Relaxed crystal structures

EuScSb (I4/mmm), relaxed in r2SCAN:
{"group": "I4/mmm", "cell": {"a": 4.551, "c": 16.567}, "sites": [["Eu", "4e", 0, 0, 0.1749], ["Sc", "4c", 0, 0.5, 0], ["Sb", "4e", 0, 0, 0.3766]]}
